Relaxed structures from a DFT study of the bcc Mo(110) / 7.1 S atoms per nm² / bcc Mo(110) junction

They can include metastable forms and reference structures, such as a clean host or a free molecule. Learned potentials proposed many of the starting structures, and made any amorphous part.

The stack (82 Mo and 4 S atoms), relaxed in r2SCAN under constraints:
86
Lattice="7.7178 0 0 2.5726 7.2764 0 0 0 36" pbc="T T F"
Mo 3.859 0 6.5
Mo 1.286 0.91 6.5
Mo 6.431 1.819 6.5
Mo 3.859 2.729 6.5
Mo 1.286 3.638 6.5
Mo 6.431 4.548 6.5
Mo 3.859 5.457 6.5
Mo 9.004 6.367 6.5
Mo 0 0 8.728
Mo 5.145 0.91 8.728
Mo 2.573 1.819 8.728
Mo 7.718 2.729 8.728
Mo 5.145 3.638 8.728
Mo 2.573 4.548 8.728
Mo 7.718 5.457 8.728
Mo 5.145 6.367 8.728
Mo 3.863 0.002 10.946
Mo 3.855 2.728 10.946
Mo 1.281 0.914 10.962
Mo 6.438 1.816 10.958
Mo 1.289 3.64 10.956
Mo 6.439 4.542 10.964
Mo 3.856 5.464 10.957
Mo 9.004 6.366 10.956
Mo 5.161 3.644 13.149
Mo 7.706 0.006 13.218
Mo 5.164 0.909 13.175
Mo 2.552 1.811 13.178
Mo 7.729 2.71 13.234
Mo 2.55 4.55 13.188
Mo 7.731 5.458 13.186
Mo 5.13 6.369 13.167
Mo 3.829 2.743 15.275
Mo 6.444 4.566 15.318
Mo 3.84 5.445 15.307
Mo 6.474 7.251 15.329
Mo 6.417 1.847 15.401
Mo 1.366 0.9 15.476
Mo 8.948 3.672 15.504
Mo 9.044 6.368 15.5
S 2.554 2.486 17.344
S 7.28 3.196 17.419
Mo 4.996 3.666 17.412
Mo 5.196 6.243 17.438
S 2.913 6.714 17.431
S 5.066 0.147 17.506
Mo 8.962 6.237 19.346
Mo 1.203 0.785 19.449
Mo 6.254 1.733 19.374
Mo 8.866 3.541 19.35
Mo 3.718 2.658 19.521
Mo 6.352 4.464 19.544
Mo 3.749 5.344 19.533
Mo 6.363 7.166 19.575
Mo 7.632 2.626 21.632
Mo 10.181 7.199 21.616
Mo 5.068 0.822 21.673
Mo 2.456 1.724 21.675
Mo 5.062 3.54 21.683
Mo 2.462 4.451 21.665
Mo 7.642 5.359 21.663
Mo 5.032 6.265 21.701
Mo 1.182 0.816 23.893
Mo 6.339 1.718 23.888
Mo 3.757 2.63 23.904
Mo 8.907 3.542 23.894
Mo 6.337 4.444 23.893
Mo 3.754 5.366 23.887
Mo 8.903 6.268 23.895
Mo 6.337 7.18 23.904
Mo 5.048 0.812 26.123
Mo 2.476 1.721 26.123
Mo 7.621 2.631 26.123
Mo 5.048 3.54 26.123
Mo 2.476 4.45 26.123
Mo 7.621 5.36 26.123
Mo 5.048 6.269 26.123
Mo 10.193 7.179 26.123
Mo 1.189 0.812 28.351
Mo 6.334 1.721 28.351
Mo 3.762 2.631 28.351
Mo 8.907 3.54 28.351
Mo 6.334 4.45 28.351
Mo 3.762 5.36 28.351
Mo 8.907 6.269 28.351
Mo 6.334 7.179 28.351

The stack (77 Mo and 4 S atoms), relaxed in r2SCAN under constraints:
81
Lattice="7.7178 0 0 2.5726 7.2764 0 0 0 36" pbc="T T F"
Mo 3.859 0 6.5
Mo 1.286 0.91 6.5
Mo 6.431 1.819 6.5
Mo 3.859 2.729 6.5
Mo 1.286 3.638 6.5
Mo 6.431 4.548 6.5
Mo 3.859 5.457 6.5
Mo 9.004 6.367 6.5
Mo 0 0 8.728
Mo 5.145 0.91 8.728
Mo 2.573 1.819 8.728
Mo 7.718 2.729 8.728
Mo 5.145 3.638 8.728
Mo 2.573 4.548 8.728
Mo 7.718 5.457 8.728
Mo 5.145 6.367 8.728
Mo 6.413 1.832 10.934
Mo 1.286 3.636 10.942
Mo 3.857 5.452 10.947
Mo 1.298 0.92 10.959
Mo 3.843 2.718 10.992
Mo 6.438 4.536 10.953
Mo 9.005 6.377 10.958
Mo 6.434 7.259 10.955
Mo 7.639 0.087 13.089
Mo 5.136 6.343 13.123
Mo 5.167 0.902 13.217
Mo 2.581 1.928 13.188
Mo 7.739 2.728 13.184
Mo 5.198 3.559 13.192
Mo 2.571 4.571 13.199
Mo 7.74 5.381 13.152
S 3.528 6.213 14.881
S 6.698 6.782 14.927
Mo 6.481 1.849 15.533
Mo 8.931 3.542 15.537
Mo 3.894 4.014 15.544
Mo 6.54 4.514 15.593
Mo 8.966 6.212 15.588
S 1.033 1.278 16.185
S 4.201 1.824 16.259
Mo 5.166 3.479 17.923
Mo 2.54 4.486 17.919
Mo 7.723 5.322 17.941
Mo 5.157 6.119 17.942
Mo 2.573 7.148 17.892
Mo 5.251 0.686 18.043
Mo 2.592 1.7 18.003
Mo 7.714 2.671 17.969
Mo 3.9 5.329 20.12
Mo 1.302 0.786 20.165
Mo 6.454 1.667 20.164
Mo 3.879 2.594 20.172
Mo 1.305 3.515 20.168
Mo 6.453 4.407 20.181
Mo 9.046 6.212 20.188
Mo 6.441 7.123 20.16
Mo 5.168 0.768 22.391
Mo 2.593 1.677 22.392
Mo 7.742 2.59 22.405
Mo 5.166 3.502 22.388
Mo 2.598 4.404 22.396
Mo 7.739 5.32 22.396
Mo 5.163 6.228 22.398
Mo 2.598 7.129 22.388
Mo 1.311 0.768 24.623
Mo 6.456 1.677 24.623
Mo 3.883 2.587 24.623
Mo 1.311 3.497 24.623
Mo 6.456 4.406 24.623
Mo 3.883 5.316 24.623
Mo 9.028 6.225 24.623
Mo 6.456 7.135 24.623
Mo 5.17 0.768 26.851
Mo 2.597 1.677 26.851
Mo 7.742 2.587 26.851
Mo 5.17 3.497 26.851
Mo 2.597 4.406 26.851
Mo 7.742 5.316 26.851
Mo 5.17 6.225 26.851
Mo 2.597 7.135 26.851

The stack (80 Mo and 4 S atoms), relaxed in r2SCAN under constraints:
84
Lattice="7.7178 0 0 2.5726 7.2764 0 0 0 36" pbc="T T F"
Mo 3.859 0 6.5
Mo 1.286 0.91 6.5
Mo 6.431 1.819 6.5
Mo 3.859 2.729 6.5
Mo 1.286 3.638 6.5
Mo 6.431 4.548 6.5
Mo 3.859 5.457 6.5
Mo 9.004 6.367 6.5
Mo 0 0 8.728
Mo 5.145 0.91 8.728
Mo 2.573 1.819 8.728
Mo 7.718 2.729 8.728
Mo 5.145 3.638 8.728
Mo 2.573 4.548 8.728
Mo 7.718 5.457 8.728
Mo 5.145 6.367 8.728
Mo 1.289 0.905 10.944
Mo 3.856 2.733 10.944
Mo 6.435 4.544 10.944
Mo 9.001 6.371 10.944
Mo 3.859 0 10.97
Mo 6.432 1.819 10.97
Mo 1.286 3.638 10.97
Mo 3.859 5.457 10.97
Mo 0 0 13.21
Mo 5.126 0.937 13.168
Mo 2.573 1.819 13.21
Mo 7.738 2.701 13.168
Mo 5.145 3.638 13.21
Mo 2.553 4.576 13.168
Mo 7.718 5.457 13.21
Mo 5.165 6.339 13.168
Mo 1.336 0.838 15.288
Mo 3.809 2.8 15.288
Mo 6.482 4.476 15.288
Mo 8.954 6.439 15.288
Mo 3.859 0 15.495
Mo 6.432 1.819 15.493
Mo 1.286 3.638 15.495
Mo 3.859 5.458 15.493
S 4.631 1.637 17.191
S 8.232 2.001 17.191
S 2.058 5.276 17.191
S 5.66 5.639 17.191
Mo 3.859 0 18.887
Mo 6.432 1.819 18.889
Mo 1.286 3.638 18.887
Mo 3.859 5.457 18.889
Mo 1.336 0.838 19.094
Mo 3.809 2.8 19.094
Mo 6.481 4.476 19.094
Mo 8.954 6.439 19.094
Mo 0 0 21.172
Mo 5.126 0.937 21.214
Mo 2.573 1.819 21.171
Mo 7.738 2.701 21.214
Mo 5.145 3.638 21.172
Mo 2.553 4.576 21.214
Mo 7.718 5.458 21.171
Mo 5.165 6.339 21.214
Mo 3.859 0 23.412
Mo 1.29 0.906 23.437
Mo 6.432 1.819 23.411
Mo 3.856 2.733 23.437
Mo 1.287 3.638 23.412
Mo 6.435 4.544 23.437
Mo 3.859 5.458 23.411
Mo 9.001 6.371 23.437
Mo 0 0 25.653
Mo 5.146 0.91 25.653
Mo 2.573 1.819 25.653
Mo 7.718 2.729 25.653
Mo 5.146 3.638 25.653
Mo 2.573 4.548 25.653
Mo 7.718 5.458 25.653
Mo 5.146 6.367 25.653
Mo 3.859 0 27.881
Mo 1.287 0.91 27.881
Mo 6.432 1.819 27.881
Mo 3.859 2.729 27.881
Mo 1.287 3.638 27.881
Mo 6.432 4.548 27.881
Mo 3.859 5.458 27.881
Mo 9.005 6.367 27.881

One of the parted halves (32 Mo and 2 S atoms), relaxed in r2SCAN with the first 16 atoms held:
34
Lattice="7.7178 0 0 2.5726 7.2764 0 0 0 36" pbc="T T F"
Mo 3.859 0 6.5
Mo 1.286 0.91 6.5
Mo 6.431 1.819 6.5
Mo 3.859 2.729 6.5
Mo 1.286 3.638 6.5
Mo 6.431 4.548 6.5
Mo 3.859 5.457 6.5
Mo 9.004 6.367 6.5
Mo 0 0 8.728
Mo 5.145 0.91 8.728
Mo 2.573 1.819 8.728
Mo 7.718 2.729 8.728
Mo 5.145 3.638 8.728
Mo 2.573 4.548 8.728
Mo 7.718 5.457 8.728
Mo 5.145 6.367 8.728
Mo 3.859 2.729 10.883
Mo 9.004 6.367 10.883
Mo 1.286 0.909 10.977
Mo 6.437 1.822 10.994
Mo 8.999 3.635 10.994
Mo 6.432 4.548 10.977
Mo 3.864 5.46 10.993
Mo 6.426 7.273 10.994
Mo 5.145 0.909 13.077
Mo 2.631 1.867 13.113
Mo 5.087 3.59 13.113
Mo 2.572 4.547 13.078
Mo 7.777 5.505 13.113
Mo 10.232 7.229 13.113
Mo 7.717 2.728 13.235
Mo 5.144 6.366 13.236
S 1.286 0.91 14.836
S 6.427 4.554 14.836

One of the parted halves (44 Mo and 2 S atoms), relaxed in r2SCAN with the first 16 atoms held:
46
Lattice="7.7178 0 0 2.5726 7.2764 0 0 0 36" pbc="T T F"
Mo 0.825 0.646 24.283
Mo 5.971 1.555 24.283
Mo 3.398 2.465 24.283
Mo 8.543 3.374 24.283
Mo 5.971 4.284 24.283
Mo 3.398 5.193 24.283
Mo 8.543 6.103 24.283
Mo 5.971 7.012 24.283
Mo 4.684 0.646 26.511
Mo 2.112 1.555 26.511
Mo 7.257 2.465 26.511
Mo 4.684 3.374 26.511
Mo 2.112 4.284 26.511
Mo 7.257 5.193 26.511
Mo 4.684 6.103 26.511
Mo 9.83 7.012 26.511
S 4.825 5.283 13.708
Mo 5.788 6.7 15.485
Mo 6.06 4.3 15.586
Mo 3.26 5.192 15.568
Mo 8.652 6.035 15.579
S 6.244 1.201 15.694
Mo 4.643 0.69 17.569
Mo 2.168 1.557 17.647
Mo 7.261 2.446 17.623
Mo 4.652 3.417 17.596
Mo 2.071 4.23 17.629
Mo 7.297 5.163 17.612
Mo 4.655 6.101 17.573
Mo 9.854 7.021 17.578
Mo 0.843 0.648 19.822
Mo 5.979 1.555 19.806
Mo 3.385 2.446 19.817
Mo 5.953 4.284 19.835
Mo 3.383 5.192 19.823
Mo 8.53 6.121 19.814
Mo 5.982 7.004 19.846
Mo 8.536 3.387 19.851
Mo 7.259 2.466 22.047
Mo 2.113 4.285 22.045
Mo 4.683 0.648 22.056
Mo 2.111 1.553 22.05
Mo 4.685 3.372 22.052
Mo 7.258 5.191 22.076
Mo 4.685 6.103 22.064
Mo 9.825 7.019 22.052

One of the parted halves (32 Mo and 1 S atoms), relaxed in r2SCAN with the first 16 atoms held:
33
Lattice="7.7178 0 0 2.5726 7.2764 0 0 0 36" pbc="T T F"
Mo 3.859 0 6.5
Mo 1.286 0.91 6.5
Mo 6.431 1.819 6.5
Mo 3.859 2.729 6.5
Mo 1.286 3.638 6.5
Mo 6.431 4.548 6.5
Mo 3.859 5.457 6.5
Mo 9.004 6.367 6.5
Mo 0 0 8.728
Mo 5.145 0.91 8.728
Mo 2.573 1.819 8.728
Mo 7.718 2.729 8.728
Mo 5.145 3.638 8.728
Mo 2.573 4.548 8.728
Mo 7.718 5.457 8.728
Mo 5.145 6.367 8.728
Mo 3.885 0.019 10.919
Mo 8.978 3.619 10.919
Mo 1.291 0.898 10.977
Mo 6.432 1.819 10.979
Mo 3.855 2.741 10.976
Mo 6.421 4.556 10.979
Mo 3.859 5.457 10.958
Mo 9.015 6.359 10.979
Mo 5.148 0.909 13.075
Mo 2.573 1.82 13.083
Mo 7.715 2.73 13.075
Mo 2.5 4.492 13.113
Mo 7.718 5.457 13.084
Mo 5.218 6.423 13.113
Mo 5.133 3.653 13.169
Mo 2.586 7.263 13.17
S 3.86 5.456 14.82

One of the parted halves (44 Mo and 3 S atoms), relaxed in r2SCAN with the first 16 atoms held:
47
Lattice="7.7178 0 0 2.5726 7.2764 0 0 0 36" pbc="T T F"
Mo 0.825 0.646 24.283
Mo 5.971 1.555 24.283
Mo 3.398 2.465 24.283
Mo 8.543 3.374 24.283
Mo 5.971 4.284 24.283
Mo 3.398 5.193 24.283
Mo 8.543 6.103 24.283
Mo 5.971 7.012 24.283
Mo 4.684 0.646 26.511
Mo 2.112 1.555 26.511
Mo 7.257 2.465 26.511
Mo 4.684 3.374 26.511
Mo 2.112 4.284 26.511
Mo 7.257 5.193 26.511
Mo 4.684 6.103 26.511
Mo 9.83 7.012 26.511
S 4.899 5.148 13.698
S 8.671 3.43 15.542
Mo 5.732 6.662 15.452
S 6.121 1.109 15.646
Mo 6.202 4.244 15.562
Mo 3.375 5.148 15.554
Mo 8.596 5.949 15.627
Mo 7.282 2.462 17.539
Mo 4.656 0.711 17.57
Mo 2.205 1.547 17.593
Mo 4.689 3.411 17.608
Mo 4.655 6.093 17.588
Mo 9.872 7.033 17.56
Mo 2.093 4.246 17.658
Mo 7.267 5.219 17.684
Mo 0.844 0.666 19.788
Mo 5.969 1.551 19.82
Mo 3.388 2.45 19.809
Mo 8.529 3.384 19.839
Mo 5.958 4.277 19.835
Mo 3.395 5.205 19.849
Mo 8.557 6.133 19.831
Mo 5.976 7.008 19.843
Mo 2.111 1.558 22.044
Mo 2.12 4.286 22.047
Mo 4.686 0.651 22.051
Mo 7.263 2.463 22.051
Mo 4.687 3.374 22.053
Mo 7.259 5.191 22.076
Mo 4.689 6.11 22.055
Mo 9.831 7.021 22.054

One of the parted halves (36 Mo and 2 S atoms), relaxed in r2SCAN with the first 16 atoms held:
38
Lattice="7.7178 0 0 2.5726 7.2764 0 0 0 36" pbc="T T F"
Mo 3.859 0 6.5
Mo 1.286 0.91 6.5
Mo 6.431 1.819 6.5
Mo 3.859 2.729 6.5
Mo 1.286 3.638 6.5
Mo 6.431 4.548 6.5
Mo 3.859 5.457 6.5
Mo 9.004 6.367 6.5
Mo 0 0 8.728
Mo 5.145 0.91 8.728
Mo 2.573 1.819 8.728
Mo 7.718 2.729 8.728
Mo 5.145 3.638 8.728
Mo 2.573 4.548 8.728
Mo 7.718 5.457 8.728
Mo 5.145 6.367 8.728
Mo 3.832 2.722 10.935
Mo 6.414 4.534 10.924
Mo 3.868 5.465 10.936
Mo 9.03 6.367 10.932
Mo 3.878 0.006 10.956
Mo 1.286 0.915 11.007
Mo 6.43 1.816 10.966
Mo 1.284 3.619 10.965
Mo 5.122 0.921 13.131
Mo 7.725 5.434 13.11
Mo 2.598 1.772 13.244
Mo 7.675 2.747 13.169
Mo 5.134 3.618 13.175
Mo 2.614 4.562 13.153
Mo 5.155 6.372 13.158
Mo 0.016 0.02 13.26
S 1.007 1.604 15.14
Mo 8.963 4.005 15.19
Mo 3.773 5.629 15.156
Mo 6.111 4.458 15.287
Mo 7.43 6.464 15.303
S 9.451 5.949 16.491

One of the parted halves (40 Mo and 2 S atoms), relaxed in r2SCAN with the first 16 atoms held:
42
Lattice="7.7178 0 0 2.5726 7.2764 0 0 0 36" pbc="T T F"
Mo 0.825 0.646 24.283
Mo 5.971 1.555 24.283
Mo 3.398 2.465 24.283
Mo 8.543 3.374 24.283
Mo 5.971 4.284 24.283
Mo 3.398 5.193 24.283
Mo 8.543 6.103 24.283
Mo 5.971 7.012 24.283
Mo 4.684 0.646 26.511
Mo 2.112 1.555 26.511
Mo 7.257 2.465 26.511
Mo 4.684 3.374 26.511
Mo 2.112 4.284 26.511
Mo 7.257 5.193 26.511
Mo 4.684 6.103 26.511
Mo 9.83 7.012 26.511
S 5.945 1.585 15.952
S 3.372 5.223 15.952
Mo 4.688 3.375 17.54
Mo 9.833 7.014 17.541
Mo 4.626 0.597 17.675
Mo 2.111 1.555 17.709
Mo 7.315 2.504 17.674
Mo 2.054 4.236 17.675
Mo 7.256 5.193 17.709
Mo 4.741 6.142 17.675
Mo 0.819 0.642 19.784
Mo 5.969 1.555 19.791
Mo 3.405 2.468 19.784
Mo 5.965 4.28 19.784
Mo 3.397 5.193 19.791
Mo 8.55 6.106 19.784
Mo 8.543 3.373 19.897
Mo 5.97 7.011 19.897
Mo 4.683 0.644 22.045
Mo 7.257 2.466 22.044
Mo 4.684 3.375 22.041
Mo 2.111 4.282 22.045
Mo 4.684 6.104 22.044
Mo 9.829 7.013 22.041
Mo 2.112 1.555 22.089
Mo 7.257 5.193 22.089

One of the parted halves (32 Mo and 2 S atoms), relaxed in r2SCAN with the first 16 atoms held:
34
Lattice="7.7178 0 0 2.5726 7.2764 0 0 0 36" pbc="T T F"
Mo 3.859 0 6.5
Mo 1.286 0.91 6.5
Mo 6.431 1.819 6.5
Mo 3.859 2.729 6.5
Mo 1.286 3.638 6.5
Mo 6.431 4.548 6.5
Mo 3.859 5.457 6.5
Mo 9.004 6.367 6.5
Mo 0 0 8.728
Mo 5.145 0.91 8.728
Mo 2.573 1.819 8.728
Mo 7.718 2.729 8.728
Mo 5.145 3.638 8.728
Mo 2.573 4.548 8.728
Mo 7.718 5.457 8.728
Mo 5.145 6.367 8.728
Mo 6.432 1.819 10.883
Mo 3.859 5.457 10.884
Mo 3.859 0 10.977
Mo 1.292 0.912 10.994
Mo 3.854 2.725 10.994
Mo 1.286 3.638 10.977
Mo 6.437 4.55 10.994
Mo 8.999 6.363 10.994
Mo 0 0 13.077
Mo 5.205 0.956 13.113
Mo 7.661 2.68 13.113
Mo 5.145 3.638 13.077
Mo 2.632 4.594 13.113
Mo 5.088 6.318 13.113
Mo 2.572 1.818 13.236
Mo 7.717 5.456 13.236
S 3.854 0.007 14.836
S 8.999 3.646 14.836

One of the parted halves (44 Mo and 2 S atoms), relaxed in r2SCAN with the first 16 atoms held:
46
Lattice="7.7178 0 0 2.5726 7.2764 0 0 0 36" pbc="T T F"
Mo 0.825 0.646 24.283
Mo 5.971 1.555 24.283
Mo 3.398 2.465 24.283
Mo 8.543 3.374 24.283
Mo 5.971 4.284 24.283
Mo 3.398 5.193 24.283
Mo 8.543 6.103 24.283
Mo 5.971 7.012 24.283
Mo 4.684 0.646 26.511
Mo 2.112 1.555 26.511
Mo 7.257 2.465 26.511
Mo 4.684 3.374 26.511
Mo 2.112 4.284 26.511
Mo 7.257 5.193 26.511
Mo 4.684 6.103 26.511
Mo 9.83 7.012 26.511
S 1.588 4.047 14.914
Mo 3.732 5.099 15.513
Mo 6.013 4.068 15.641
Mo 8.384 6.114 15.563
Mo 5.904 6.864 15.556
S 6.125 1.321 15.695
Mo 2.091 4.235 17.497
Mo 9.842 7.016 17.523
Mo 4.643 0.682 17.618
Mo 2.122 1.557 17.649
Mo 4.655 3.369 17.628
Mo 7.227 5.163 17.635
Mo 4.684 6.114 17.591
Mo 7.266 2.414 17.684
Mo 0.841 0.642 19.814
Mo 5.987 1.554 19.819
Mo 3.364 2.46 19.818
Mo 8.537 3.398 19.834
Mo 3.379 5.192 19.806
Mo 8.559 6.109 19.803
Mo 5.948 4.277 19.857
Mo 5.979 7.007 19.859
Mo 2.109 1.56 22.049
Mo 2.109 4.285 22.044
Mo 9.828 7.012 22.046
Mo 4.677 0.642 22.053
Mo 7.259 2.459 22.056
Mo 4.685 3.37 22.052
Mo 7.261 5.189 22.077
Mo 4.677 6.104 22.063

One of the parted halves (36 Mo and 3 S atoms), relaxed in r2SCAN with the first 16 atoms held:
39
Lattice="7.7178 0 0 2.5726 7.2764 0 0 0 36" pbc="T T F"
Mo 3.859 0 6.5
Mo 1.286 0.91 6.5
Mo 6.431 1.819 6.5
Mo 3.859 2.729 6.5
Mo 1.286 3.638 6.5
Mo 6.431 4.548 6.5
Mo 3.859 5.457 6.5
Mo 9.004 6.367 6.5
Mo 0 0 8.728
Mo 5.145 0.91 8.728
Mo 2.573 1.819 8.728
Mo 7.718 2.729 8.728
Mo 5.145 3.638 8.728
Mo 2.573 4.548 8.728
Mo 7.718 5.457 8.728
Mo 5.145 6.367 8.728
Mo 1.323 0.919 10.948
Mo 3.866 2.731 10.95
Mo 6.417 4.56 10.947
Mo 3.863 5.439 10.949
Mo 9.023 6.379 10.937
Mo 3.887 0.002 10.956
Mo 6.445 1.847 10.966
Mo 8.981 3.64 10.97
Mo 7.719 0.022 13.113
Mo 2.541 1.827 13.136
Mo 7.67 2.746 13.142
Mo 2.532 4.497 13.15
Mo 5.129 0.895 13.198
Mo 7.734 5.457 13.227
Mo 5.139 6.354 13.159
Mo 5.143 3.572 13.251
S 1.408 0.765 15.173
Mo 3.894 5.512 15.188
Mo 9.18 6.365 15.21
Mo 3.746 0.045 15.292
Mo 6.672 4.879 15.412
S 4.804 3.332 15.686
S 7.666 6.376 17.066

One of the parted halves (40 Mo and 1 S atoms), relaxed in r2SCAN with the first 16 atoms held:
41
Lattice="7.7178 0 0 2.5726 7.2764 0 0 0 36" pbc="T T F"
Mo 0.825 0.646 24.283
Mo 5.971 1.555 24.283
Mo 3.398 2.465 24.283
Mo 8.543 3.374 24.283
Mo 5.971 4.284 24.283
Mo 3.398 5.193 24.283
Mo 8.543 6.103 24.283
Mo 5.971 7.012 24.283
Mo 4.684 0.646 26.511
Mo 2.112 1.555 26.511
Mo 7.257 2.465 26.511
Mo 4.684 3.374 26.511
Mo 2.112 4.284 26.511
Mo 7.257 5.193 26.511
Mo 4.684 6.103 26.511
Mo 9.83 7.012 26.511
S 5.948 1.585 15.962
Mo 4.7 3.353 17.614
Mo 9.813 7.033 17.616
Mo 4.617 0.591 17.673
Mo 2.11 1.556 17.703
Mo 7.324 2.514 17.674
Mo 2.11 4.283 17.715
Mo 7.255 5.194 17.703
Mo 4.684 6.103 17.715
Mo 0.813 0.656 19.795
Mo 5.97 1.556 19.818
Mo 3.41 2.453 19.796
Mo 5.976 4.269 19.799
Mo 3.397 5.194 19.789
Mo 8.538 6.118 19.798
Mo 8.571 3.395 19.857
Mo 5.941 6.991 19.857
Mo 4.684 3.375 22.048
Mo 2.11 4.283 22.045
Mo 4.684 6.104 22.045
Mo 9.829 7.013 22.048
Mo 4.682 0.644 22.053
Mo 2.111 1.555 22.07
Mo 7.258 2.466 22.053
Mo 7.256 5.194 22.069

One of the parted halves (36 Mo and 2 S atoms), relaxed in r2SCAN with the first 16 atoms held:
38
Lattice="7.7178 0 0 2.5726 7.2764 0 0 0 36" pbc="T T F"
Mo 3.859 0 6.5
Mo 1.286 0.91 6.5
Mo 6.431 1.819 6.5
Mo 3.859 2.729 6.5
Mo 1.286 3.638 6.5
Mo 6.431 4.548 6.5
Mo 3.859 5.457 6.5
Mo 9.004 6.367 6.5
Mo 0 0 8.728
Mo 5.145 0.91 8.728
Mo 2.573 1.819 8.728
Mo 7.718 2.729 8.728
Mo 5.145 3.638 8.728
Mo 2.573 4.548 8.728
Mo 7.718 5.457 8.728
Mo 5.145 6.367 8.728
Mo 8.99 3.656 10.935
Mo 6.417 4.547 10.941
Mo 6.445 7.263 10.942
Mo 1.297 0.92 10.954
Mo 6.437 1.82 10.961
Mo 3.847 2.708 10.975
Mo 3.846 5.452 10.959
Mo 9.006 6.383 10.965
Mo 2.601 1.83 13.13
Mo 7.69 2.718 13.138
Mo 0.055 0.019 13.163
Mo 5.1 0.892 13.246
Mo 5.092 3.625 13.152
Mo 2.547 4.517 13.172
Mo 7.729 5.434 13.21
Mo 5.108 6.374 13.175
S 6.767 1.454 15.065
Mo 6.477 4.6 15.201
Mo 3.818 5.474 15.168
Mo 9.162 6.332 15.273
Mo 6.23 7 15.317
S 7.58 5.841 17.026

One of the parted halves (40 Mo and 2 S atoms), relaxed in r2SCAN with the first 16 atoms held:
42
Lattice="7.7178 0 0 2.5726 7.2764 0 0 0 36" pbc="T T F"
Mo 0.825 0.646 24.283
Mo 5.971 1.555 24.283
Mo 3.398 2.465 24.283
Mo 8.543 3.374 24.283
Mo 5.971 4.284 24.283
Mo 3.398 5.193 24.283
Mo 8.543 6.103 24.283
Mo 5.971 7.012 24.283
Mo 4.684 0.646 26.511
Mo 2.112 1.555 26.511
Mo 7.257 2.465 26.511
Mo 4.684 3.374 26.511
Mo 2.112 4.284 26.511
Mo 7.257 5.193 26.511
Mo 4.684 6.103 26.511
Mo 9.83 7.012 26.511
S 1.171 2.894 15.923
S 5.611 4.773 15.92
Mo 7.221 2.412 17.605
Mo 4.698 3.334 17.644
Mo 2.097 4.323 17.648
Mo 7.291 5.239 17.599
Mo 4.691 0.663 17.717
Mo 2.163 1.521 17.662
Mo 4.629 6.139 17.663
Mo 9.82 6.991 17.716
Mo 0.807 0.663 19.81
Mo 5.938 1.552 19.837
Mo 3.379 2.46 19.836
Mo 8.535 3.378 19.781
Mo 5.977 4.278 19.779
Mo 3.416 5.195 19.837
Mo 8.573 6.104 19.837
Mo 5.988 6.993 19.809
Mo 2.109 1.559 22.042
Mo 4.686 6.098 22.041
Mo 4.686 0.646 22.06
Mo 7.254 2.467 22.051
Mo 4.683 3.371 22.065
Mo 2.112 4.286 22.064
Mo 7.259 5.189 22.051
Mo 9.827 7.011 22.06
